Relaxed structures from a DFT study of one Ir atom on free-standing pristine monolayer 1H-MoS2, at 4% biaxial tension

They can include metastable forms and reference structures, such as a clean host or a free molecule. Learned potentials proposed many of the starting structures, and made any amorphous part.

A slab (IrMo27S54, net moment 3 μB), relaxed in r2SCAN+rVV10:
82
Lattice="14.8468 8.5718 0 -14.8468 8.5718 0 0 0 17" pbc="T T F"
S -3.301 3.819 6.44
S 0.008 3.827 6.432
S 3.301 3.811 6.434
S 6.594 3.806 6.433
S -8.253 6.662 6.434
S -4.953 6.668 6.432
S -1.65 6.672 6.433
S 1.652 6.677 6.43
S 4.946 6.669 6.432
S 8.239 6.663 6.44
S -13.186 9.523 6.444
S -9.901 9.521 6.436
S -6.607 9.517 6.43
S -3.3 9.521 6.434
S 0.001 9.528 6.436
S 3.301 9.531 6.435
S 6.601 9.527 6.441
S -4.96 12.365 6.432
S -1.643 12.372 6.445
S 1.643 12.39 6.445
S 4.942 12.385 6.441
S 8.246 12.377 6.441
S 3.288 15.24 6.445
S -1.645 0.971 6.46
S 9.9 9.523 6.454
S -3.314 15.224 6.46
S -0.029 15.255 6.496
Mo 13.152 7.645 7.939
Mo -4.96 10.465 7.95
Mo -3.304 1.93 7.976
Mo 0.038 1.931 7.952
Mo 3.306 1.91 7.96
Mo -4.952 4.77 7.955
Mo -1.647 4.773 7.954
Mo 1.654 4.777 7.95
Mo 4.947 4.763 7.951
Mo -13.184 7.635 7.98
Mo -9.897 7.616 7.956
Mo -6.604 7.617 7.951
Mo -3.302 7.62 7.951
Mo 0.002 7.624 7.951
Mo 3.299 7.624 7.951
Mo 6.59 7.617 7.955
Mo 9.874 7.61 7.976
Mo -8.252 10.472 7.951
Mo -1.651 10.468 7.96
Mo 1.652 10.476 7.956
Mo 4.948 10.478 7.957
Mo 8.248 10.477 7.965
Mo -6.608 13.325 7.954
Mo -3.304 13.287 7.952
Mo -0.008 13.314 7.98
Mo 3.295 13.336 7.964
Mo 6.596 13.333 7.957
S -1.622 1.028 9.523
S 1.662 0.97 9.485
S -6.6 3.814 9.476
S -3.302 3.838 9.476
S 0.011 3.834 9.472
S 3.301 3.819 9.471
S 6.591 3.804 9.47
S -11.532 6.669 9.485
S -8.248 6.665 9.473
S -4.953 6.673 9.47
S -1.649 6.676 9.47
S 1.652 6.676 9.47
S 4.941 6.667 9.47
S 8.222 6.654 9.476
S -9.893 9.523 9.473
S -6.606 9.517 9.47
S -3.307 9.517 9.471
S 0.003 9.52 9.473
S 3.301 9.524 9.473
S 6.594 9.523 9.476
S 9.897 9.524 9.479
S -4.965 12.359 9.472
S -1.66 12.361 9.486
S 1.655 12.366 9.485
S 4.948 12.381 9.477
S -3.352 15.176 9.523
S 0.112 15.174 9.632
Ir -1.632 16.18 10.57

A slab (IrMo27S54, net moment 3 μB), relaxed in r2SCAN+rVV10:
82
Lattice="14.8468 8.5718 0 -14.8468 8.5718 0 0 0 17" pbc="T T F"
S 1.664 6.675 6.542
S 4.971 6.664 6.545
S -9.863 9.508 6.549
S -6.583 9.512 6.541
S -3.287 9.506 6.545
S 0.013 9.509 6.543
S 3.317 9.516 6.541
S -8.229 12.377 6.543
S -4.949 12.364 6.542
S 1.681 12.358 6.549
S -6.588 3.803 6.581
S 0.002 3.836 6.579
S 3.324 3.806 6.558
S -1.643 6.642 6.579
S -11.556 6.671 6.595
S -8.243 6.658 6.557
S -4.94 6.659 6.561
S 8.272 6.673 6.579
S -13.154 9.532 6.586
S 6.61 9.52 6.561
S -1.635 12.361 6.557
S 4.959 12.381 6.557
S -3.322 15.223 6.578
S 0.015 15.196 6.586
S -3.292 3.773 6.66
S 9.933 9.535 6.66
S -1.647 0.951 6.898
Mo 0.187 1.968 8.134
Mo -8.247 4.761 8.082
Mo -4.958 4.788 8.109
Mo -1.635 4.774 8.135
Mo 1.673 4.792 8.074
Mo 4.974 4.763 8.064
Mo -13.195 7.617 8.131
Mo -9.874 7.616 8.085
Mo -6.592 7.618 8.071
Mo -3.293 7.619 8.078
Mo 0.018 7.621 8.071
Mo 3.317 7.617 8.061
Mo 6.602 7.613 8.078
Mo 9.894 7.599 8.135
Mo -11.478 10.466 8.079
Mo -8.222 10.471 8.064
Mo -4.938 10.462 8.061
Mo -1.638 10.453 8.064
Mo 1.668 10.456 8.064
Mo 4.953 10.471 8.071
Mo 8.221 10.471 8.109
Mo -6.591 13.316 8.07
Mo -3.314 13.298 8.074
Mo 0.043 13.277 8.079
Mo 3.313 13.314 8.085
Mo -1.611 15.997 8.133
Mo -3.387 1.954 8.3
S -6.618 3.82 9.616
S 3.338 3.823 9.578
S 0.067 3.869 9.627
S 8.228 6.633 9.611
S -11.525 6.653 9.608
S -8.234 6.665 9.598
S -4.954 6.699 9.605
S -1.631 6.7 9.611
S 1.676 6.686 9.589
S 4.957 6.66 9.587
S -9.841 9.521 9.596
S -6.581 9.521 9.584
S -3.29 9.52 9.587
S 0.015 9.516 9.585
S 3.311 9.51 9.584
S 6.568 9.511 9.605
S -4.953 12.348 9.589
S -1.642 12.34 9.578
S 1.68 12.333 9.595
S -8.234 12.372 9.585
S 4.957 12.369 9.598
S -3.317 15.15 9.627
S -3.335 3.938 9.679
S 9.768 9.49 9.679
S -13.097 9.558 9.708
S 0.02 15.134 9.707
Ir -0.487 0.28 10.044
S -2.282 1.317 10.459

A slab (IrMo27S54, net moment 3 μB), relaxed in r2SCAN+rVV10:
82
Lattice="14.8468 8.5718 0 -14.8468 8.5718 0 0 0 17" pbc="T T F"
S -3.317 3.801 6.442
S -8.275 6.664 6.446
S -4.976 6.659 6.442
S -1.672 6.651 6.442
S 1.628 6.664 6.441
S 4.937 6.672 6.433
S 8.23 6.657 6.435
S 11.523 6.652 6.434
S -6.63 9.514 6.446
S -3.325 9.507 6.435
S -0.024 9.514 6.433
S 3.28 9.518 6.434
S 6.581 9.523 6.431
S 9.875 9.514 6.433
S 13.168 9.509 6.44
S -8.257 12.368 6.445
S -4.972 12.366 6.437
S -1.678 12.362 6.431
S 1.629 12.367 6.435
S 4.93 12.373 6.437
S 8.23 12.376 6.435
S -0.032 15.211 6.433
S 3.286 15.217 6.445
S -0.018 3.796 6.455
S 3.284 3.817 6.46
S -13.232 9.498 6.46
S -9.947 9.529 6.497
Mo 3.232 1.919 7.939
Mo -0.045 1.884 7.976
Mo -4.97 4.752 7.957
Mo -1.67 4.75 7.966
Mo 1.625 4.775 7.976
Mo 4.967 4.777 7.953
Mo 8.235 4.755 7.961
Mo -9.927 7.588 7.982
Mo -6.623 7.609 7.966
Mo -3.322 7.607 7.957
Mo -0.023 7.616 7.956
Mo 3.282 7.619 7.955
Mo 6.583 7.622 7.951
Mo 9.875 7.609 7.952
Mo -8.256 10.482 7.982
Mo -4.967 10.462 7.957
Mo -1.675 10.462 7.952
Mo 1.627 10.466 7.952
Mo 4.931 10.469 7.952
Mo 8.228 10.47 7.951
Mo 11.518 10.462 7.955
Mo -3.323 13.317 7.952
Mo -0.031 13.311 7.951
Mo 3.278 13.313 7.961
Mo 6.581 13.322 7.957
Mo 1.625 16.132 7.953
Mo -1.679 16.171 7.955
S -3.324 3.796 9.476
S -0.021 3.798 9.479
S 6.591 3.816 9.487
S 3.307 3.875 9.524
S -8.263 6.64 9.486
S 11.52 6.649 9.47
S -4.969 6.655 9.478
S -1.671 6.66 9.476
S 1.626 6.683 9.477
S 4.94 6.68 9.473
S 8.23 6.665 9.472
S -13.271 9.448 9.524
S -6.603 9.515 9.486
S -3.319 9.511 9.474
S -0.024 9.518 9.471
S 3.28 9.521 9.471
S 6.581 9.522 9.471
S 9.87 9.512 9.471
S 13.15 9.5 9.477
S -4.964 12.368 9.474
S -1.677 12.362 9.471
S 1.622 12.362 9.472
S 4.932 12.366 9.474
S 8.23 12.369 9.474
S -0.036 15.204 9.472
S 3.269 15.206 9.487
S -9.806 9.447 9.635
Ir -11.552 10.455 10.569

A slab (IrMo27S54, net moment 3 μB), relaxed in r2SCAN+rVV10:
82
Lattice="14.8468 8.5718 0 -14.8468 8.5718 0 0 0 17" pbc="T T F"
S -11.335 6.543 6.697
S 6.59 3.806 6.845
S -8.178 6.645 6.821
S -4.927 6.641 6.84
S 4.948 6.685 6.832
S -6.604 9.513 6.835
S -3.316 9.515 6.832
S -0.002 9.532 6.845
S 3.306 9.533 6.835
S 6.632 9.517 6.84
S 5.003 12.331 6.821
S -6.556 3.784 6.851
S -3.272 3.773 6.909
S -0.001 3.842 6.931
S 3.294 3.837 6.897
S -1.649 6.677 6.856
S 1.648 6.692 6.851
S 8.239 6.66 6.856
S 11.518 6.65 6.931
S 9.943 9.518 6.909
S -9.912 9.555 6.877
S -4.972 12.369 6.851
S -1.676 12.371 6.897
S 1.615 12.377 6.877
S 1.662 1.034 7.03
S -0.065 15.186 7.03
S -1.586 0.915 7.105
Mo -12.99 7.499 8.218
Mo -8.209 4.739 8.348
Mo -9.822 7.592 8.329
Mo 3.361 13.281 8.329
Mo 8.225 4.747 8.369
Mo -4.934 4.756 8.385
Mo -1.656 4.814 8.412
Mo 1.649 4.84 8.412
Mo 4.964 4.803 8.368
Mo -6.569 7.604 8.352
Mo -3.306 7.623 8.36
Mo 0.001 7.646 8.369
Mo 3.305 7.643 8.358
Mo 6.591 7.623 8.36
Mo 9.849 7.598 8.412
Mo -1.678 10.442 8.368
Mo -8.241 10.47 8.368
Mo -4.967 10.458 8.358
Mo 1.659 10.472 8.367
Mo 4.976 10.457 8.352
Mo 8.26 10.466 8.385
Mo -3.368 13.294 8.412
Mo -3.301 1.905 8.475
Mo 3.344 1.989 8.473
Mo -0.051 13.252 8.473
Mo 0.018 2.109 8.618
Mo -1.818 16.072 8.618
S -11.432 6.599 9.802
S -6.59 3.804 9.893
S -3.311 3.847 9.941
S 3.356 3.941 9.923
S -8.2 6.645 9.864
S 8.187 6.645 9.899
S -4.94 6.667 9.887
S -1.662 6.73 9.899
S 1.662 6.743 9.901
S 4.951 6.7 9.882
Ir -14.266 8.236 9.883
S -9.852 9.498 9.895
S -6.596 9.503 9.878
S -3.327 9.504 9.882
S 0.001 9.531 9.886
S 3.318 9.532 9.878
S 6.602 9.515 9.887
S 9.859 9.514 9.941
S -5.009 12.332 9.901
S -1.736 12.266 9.923
S 4.991 12.35 9.864
S -8.254 12.376 9.886
S 1.695 12.354 9.895
S -0.026 4.041 10.005
S 11.333 6.573 10.005
S -1.709 0.986 10.084
S 1.726 1.567 10.303
S -0.495 14.864 10.303

A slab (IrMo27S54, net moment 3 μB), relaxed in r2SCAN+rVV10:
82
Lattice="14.8468 8.5718 0 -14.8468 8.5718 0 0 0 17" pbc="T T F"
S 3.244 3.969 6.921
S -11.165 6.546 6.944
S -7.936 6.495 6.906
S 11.304 6.581 6.941
S 1.569 1.116 6.968
S -3.279 3.812 6.979
S -0.053 3.919 6.958
S -4.841 6.644 6.972
S 8.128 6.603 6.97
S -1.633 6.729 6.971
S 1.613 6.749 6.975
S 4.893 6.691 6.977
S -10.001 9.411 7.042
S -6.624 9.491 6.983
S -3.322 9.538 6.978
S 6.596 9.476 6.973
S 9.859 9.461 6.98
S 13.081 9.537 7.003
S -0.009 9.598 6.982
S 3.279 9.564 6.983
S -8.331 12.322 6.984
S -5.054 12.33 6.975
S 5.067 12.299 6.978
S 8.354 12.282 6.97
S -1.75 12.375 6.981
S 1.644 12.481 7.013
S -0.334 15.208 6.977
Mo -0.099 2.08 8.5
Mo 3.236 2.207 8.5
Mo -4.889 4.734 8.5
Mo 8.148 4.709 8.5
Mo -1.657 4.834 8.5
Mo 4.888 4.793 8.5
Mo 1.603 4.858 8.5
Mo -9.437 7.331 8.5
Mo 9.753 7.543 8.5
Mo 12.839 7.528 8.5
Mo -6.467 7.562 8.5
Mo -3.26 7.642 8.5
Mo 6.54 7.593 8.5
Mo -0.013 7.694 8.5
Mo 3.26 7.665 8.5
Mo -11.791 8.225 8.5
Mo -8.289 10.42 8.5
Mo -4.997 10.449 8.5
Mo 4.981 10.433 8.5
Mo 8.257 10.405 8.5
Mo -1.693 10.499 8.5
Mo 1.642 10.544 8.5
Mo 11.485 10.475 8.5
Mo 6.768 13.227 8.5
Mo -3.443 13.293 8.5
Mo -0.137 13.337 8.5
Mo 3.465 13.265 8.5
Ir 0.656 16.6 8.501
S 1.569 1.117 10.032
S -3.279 3.812 10.021
S -0.053 3.919 10.042
S -4.841 6.644 10.028
S 8.127 6.603 10.03
S -1.633 6.729 10.029
S 1.613 6.749 10.025
S 4.893 6.691 10.023
S -10.001 9.411 9.959
S -6.624 9.491 10.017
S -3.322 9.537 10.022
S 6.596 9.476 10.027
S 9.859 9.462 10.02
S 13.081 9.537 9.998
S -0.009 9.598 10.018
S 3.279 9.564 10.017
S -8.331 12.322 10.016
S -5.054 12.33 10.025
S 5.068 12.299 10.022
S 8.354 12.282 10.03
S -1.75 12.375 10.02
S 1.644 12.48 9.988
S -0.334 15.208 10.024
S 3.244 3.969 10.079
S -11.165 6.546 10.057
S -7.936 6.495 10.094
S 11.304 6.581 10.059

A slab (IrMo27S54, net moment 3 μB), relaxed in r2SCAN+rVV10:
82
Lattice="14.8468 8.5718 0 -14.8468 8.5718 0 0 0 17" pbc="T T F"
S 0.013 4.348 6.57
S -12.723 9.267 6.569
S 3.293 3.807 6.849
S 4.932 6.704 6.942
S 1.673 6.931 6.873
S -9.658 9.413 6.873
S -8.226 12.349 6.942
S -3.327 3.724 7.035
S -8.187 6.606 6.983
S -4.936 6.621 7.008
S 8.204 6.642 6.998
S -1.69 6.765 6.962
S -6.528 9.472 6.984
S -3.296 9.53 7.006
S 6.554 9.527 7.003
S -0.023 9.609 6.983
S 3.29 9.612 6.984
S -4.969 12.342 7.003
S 8.243 12.348 7.018
S -1.682 12.394 7.018
S 1.616 12.416 7.008
S 4.955 12.382 7.006
S 3.364 15.155 6.962
S -0.09 15.258 7.035
S 11.466 6.62 7.073
S 9.816 9.478 7.073
S 13.028 9.427 7.208
Mo 1.037 2.503 7.577
Mo 1.656 5.037 8.299
Mo -11.307 10.346 8.299
Mo -1.66 4.818 8.396
Mo 4.938 4.756 8.404
Mo 1.692 16.156 8.395
Mo -4.956 4.723 8.539
Mo -9.823 7.581 8.475
Mo -6.57 7.581 8.518
Mo -3.304 7.625 8.517
Mo 6.549 7.606 8.5
Mo 0.003 7.704 8.475
Mo 3.288 7.7 8.475
Mo -8.185 10.427 8.475
Mo -4.943 10.445 8.526
Mo -1.662 10.497 8.531
Mo 1.631 10.521 8.518
Mo 4.924 10.498 8.526
Mo 8.17 10.455 8.55
Mo -6.635 13.298 8.5
Mo -3.358 13.278 8.549
Mo -0.038 13.348 8.538
Mo 3.302 13.328 8.517
Mo 6.609 13.314 8.531
Mo 9.789 7.557 8.571
Mo 13.037 7.549 8.673
Mo 11.406 10.374 8.673
Ir -0.566 1.577 8.969
S 1.694 0.984 9.756
S 0.049 3.832 9.756
S 3.266 3.791 9.804
S -3.267 3.835 10.038
S 6.537 3.783 9.972
S -8.226 6.644 10.037
S -4.935 6.639 10.045
S 4.895 6.628 9.972
S 8.139 6.604 10.049
S -11.543 6.692 9.978
S -1.626 6.66 9.979
S 1.647 6.748 9.99
S -9.829 9.482 9.99
S -6.58 9.487 10.035
S 6.522 9.495 10.049
S -0.009 9.555 10.037
S 3.276 9.56 10.035
S -5.013 12.33 10.049
S 1.632 12.409 10.045
S 0.037 15.255 10.037
S -3.295 9.512 10.051
S 9.703 9.457 10.112
S -1.672 12.379 10.065
S 4.94 12.393 10.051
S 8.234 12.364 10.065
S -3.456 15.104 10.113
S 12.695 9.235 10.431

A slab (IrMo27S54, net moment 3 μB), relaxed in r2SCAN+rVV10:
82
Lattice="14.8468 8.5718 0 -14.8468 8.5718 0 0 0 17" pbc="T T F"
S 1.595 6.826 6.921
S -12.815 9.404 6.944
S -9.585 9.352 6.906
S 9.655 9.439 6.941
S 3.197 3.696 7.041
S -3.417 3.822 7.003
S -0.081 3.974 6.968
S -8.144 6.567 6.97
S 4.867 6.607 6.984
S 8.144 6.616 6.975
S -4.93 6.669 6.979
S 11.448 6.661 6.981
S -1.704 6.776 6.958
S -6.49 9.501 6.972
S 3.244 9.548 6.977
S 6.479 9.46 6.97
S 12.865 9.494 6.977
S -3.282 9.586 6.971
S -0.037 9.605 6.975
S -8.273 12.348 6.983
S 4.946 12.333 6.974
S 8.209 12.319 6.98
S -4.971 12.395 6.978
S 1.629 12.421 6.983
S -1.659 12.455 6.983
S 3.417 15.157 6.978
S -0.005 15.338 7.013
Ir -0.993 2.315 8.5
Mo 1.407 2.51 8.5
Mo 4.909 4.705 8.5
Mo 8.201 4.734 8.5
Mo -5.012 4.76 8.5
Mo -1.75 4.937 8.5
Mo 1.587 5.064 8.5
Mo -9.729 7.513 8.5
Mo -13.032 7.551 8.5
Mo -6.539 7.591 8.5
Mo 3.239 7.649 8.5
Mo 6.499 7.566 8.5
Mo 9.755 7.579 8.5
Mo 13.061 7.623 8.5
Mo -3.307 7.691 8.5
Mo -0.047 7.714 8.5
Mo -11.086 10.189 8.5
Mo -8.117 10.419 8.5
Mo 4.89 10.449 8.5
Mo 8.103 10.401 8.5
Mo 11.19 10.386 8.5
Mo -4.909 10.499 8.5
Mo 1.611 10.521 8.5
Mo -1.662 10.551 8.5
Mo 3.331 13.291 8.5
Mo 6.606 13.262 8.5
Mo -3.343 13.356 8.5
Mo -0.007 13.401 8.5
S 3.197 3.696 9.959
S -3.417 3.823 9.998
S -0.081 3.974 10.032
S -8.144 6.567 10.03
S 4.867 6.607 10.016
S 8.144 6.616 10.025
S -4.93 6.669 10.021
S 11.448 6.661 10.02
S -1.704 6.776 10.042
S -6.491 9.501 10.028
S 3.244 9.548 10.023
S 6.478 9.46 10.03
S 12.865 9.494 10.024
S -3.283 9.586 10.029
S -0.037 9.605 10.025
S -8.273 12.348 10.017
S 4.946 12.333 10.027
S 8.209 12.319 10.02
S -4.971 12.395 10.022
S 1.629 12.421 10.018
S -1.659 12.455 10.018
S 3.417 15.157 10.022
S -0.005 15.338 9.988
S 1.595 6.826 10.079
S -12.814 9.404 10.057
S -9.585 9.352 10.094
S 9.655 9.439 10.059

A slab (IrMo27S54, net moment 3 μB), relaxed in r2SCAN+rVV10:
82
Lattice="14.8468 8.5718 0 -14.8468 8.5718 0 0 0 17" pbc="T T F"
S 0.076 4.424 6.697
S 12.702 9.15 6.697
S -3.359 3.843 6.916
S -1.676 6.898 6.995
S 9.683 9.43 6.995
Ir -1.069 2.521 7.116
S 3.345 3.784 7.106
S 8.188 6.617 7.099
S -8.24 6.661 7.107
S -4.961 6.704 7.059
S 4.943 6.662 7.114
S 1.706 6.799 7.077
S -9.851 9.503 7.137
S -6.591 9.525 7.114
S 6.537 9.503 7.101
S -3.312 9.587 7.101
S 0.012 9.601 7.099
S 3.302 9.558 7.118
S -8.247 12.361 7.123
S -4.978 12.361 7.118
S -1.649 12.388 7.114
S 1.668 12.389 7.123
S 4.952 12.373 7.114
S 8.21 12.372 7.059
S -3.386 15.123 7.077
S 0.045 15.211 7.106
S 3.341 15.208 7.137
S -13.082 9.457 7.198
Mo -1.632 4.967 8.381
Mo 11.379 10.358 8.381
Mo -4.951 4.762 8.525
Mo 1.694 4.846 8.527
Mo -1.701 16.109 8.527
Mo 4.956 4.756 8.633
Mo -6.584 7.613 8.615
Mo 6.575 7.605 8.631
Mo 9.83 7.58 8.588
Mo -3.306 7.671 8.587
Mo -0.001 7.697 8.588
Mo 3.315 7.66 8.632
Mo -8.219 10.462 8.648
Mo -4.956 10.48 8.64
Mo -1.649 10.503 8.631
Mo 1.656 10.501 8.643
Mo 4.942 10.48 8.64
Mo 8.199 10.455 8.588
Mo -6.617 13.315 8.643
Mo -3.328 13.299 8.632
Mo 0.008 13.33 8.633
Mo 3.327 13.315 8.649
Mo 6.61 13.323 8.615
Mo -9.859 7.596 8.653
Mo -11.472 10.449 8.671
Mo 1.71 16.139 8.671
Mo 0.207 1.785 8.782
S -3.236 3.772 9.894
S 0.012 3.891 9.97
S 13.133 9.472 9.97
S -6.553 3.803 10.091
S 3.285 3.841 10.123
S -8.206 6.642 10.15
S -4.921 6.63 10.091
S -1.65 6.699 10.069
S 1.644 6.694 10.103
S 8.225 6.655 10.149
S 11.521 6.657 10.103
S -3.299 9.534 10.144
S -0.002 9.549 10.149
S 6.59 9.518 10.144
S 9.869 9.508 10.069
S -0.035 15.234 10.123
S 4.941 6.664 10.155
S -9.828 9.502 10.179
S -6.576 9.498 10.16
S 3.299 9.542 10.168
S -8.254 12.371 10.165
S -4.966 12.372 10.168
S -1.652 12.389 10.155
S 1.655 12.391 10.165
S 4.982 12.374 10.16
S 3.353 15.188 10.179
S -12.985 9.401 10.303

A slab (IrMo27S54, net moment 3 μB), relaxed in r2SCAN+rVV10:
82
Lattice="14.8468 8.5718 0 -14.8468 8.5718 0 0 0 17" pbc="T T F"
S -12.974 9.391 6.696
S 4.952 6.654 6.846
S -9.816 9.493 6.821
S -6.565 9.489 6.84
S 3.31 9.533 6.833
S -8.243 12.361 6.835
S -4.955 12.362 6.833
S -1.64 12.38 6.846
S 1.667 12.382 6.835
S 4.993 12.365 6.84
S 3.364 15.178 6.821
S -6.542 3.794 6.909
S 3.296 3.832 6.877
S -8.195 6.632 6.85
S -4.91 6.62 6.909
S 8.236 6.645 6.852
S -1.639 6.69 6.932
S 1.655 6.685 6.897
S -3.288 9.525 6.856
S 0.009 9.54 6.852
S 6.601 9.508 6.856
S 9.88 9.498 6.932
S -3.315 15.219 6.897
S -0.024 15.225 6.877
S 0.023 3.881 7.03
S 13.143 9.462 7.03
S -3.225 3.763 7.106
Mo 0.218 1.775 8.218
Mo -9.848 7.587 8.347
Mo -11.461 10.44 8.329
Mo 1.722 16.129 8.329
Mo 4.967 4.746 8.367
Mo -6.573 7.604 8.385
Mo 6.586 7.595 8.369
Mo 9.84 7.57 8.412
Mo -3.294 7.662 8.412
Mo 0.01 7.688 8.412
Mo 3.326 7.651 8.368
Mo 8.21 10.445 8.413
Mo -8.208 10.452 8.352
Mo -4.945 10.471 8.36
Mo -1.638 10.494 8.369
Mo 1.667 10.491 8.358
Mo 4.953 10.471 8.36
Mo -6.606 13.306 8.358
Mo -3.317 13.289 8.368
Mo 0.02 13.32 8.368
Mo 3.338 13.305 8.352
Mo 6.621 13.314 8.385
Mo -4.939 4.753 8.475
Mo 1.705 4.837 8.473
Mo -1.69 16.1 8.473
Mo -1.62 4.957 8.619
Mo 11.389 10.348 8.619
S -13.071 9.448 9.802
Ir -1.058 2.512 9.883
S 3.356 3.774 9.894
S 8.199 6.607 9.902
S -8.229 6.652 9.893
S -4.949 6.695 9.941
S 4.954 6.652 9.887
S 1.717 6.79 9.923
S -9.84 9.493 9.863
S -6.579 9.515 9.887
S 3.313 9.549 9.882
S 6.548 9.493 9.899
S -3.301 9.577 9.899
S 0.023 9.591 9.902
S -8.236 12.351 9.878
S -4.966 12.352 9.882
S -1.638 12.379 9.887
S 1.679 12.38 9.878
S 4.963 12.364 9.887
S 8.221 12.362 9.941
S -3.375 15.113 9.923
S 0.056 15.202 9.894
S 3.352 15.198 9.863
S -1.665 6.889 10.006
S 9.694 9.421 10.006
S -3.348 3.834 10.084
S 0.087 4.415 10.304
S 12.712 9.141 10.304
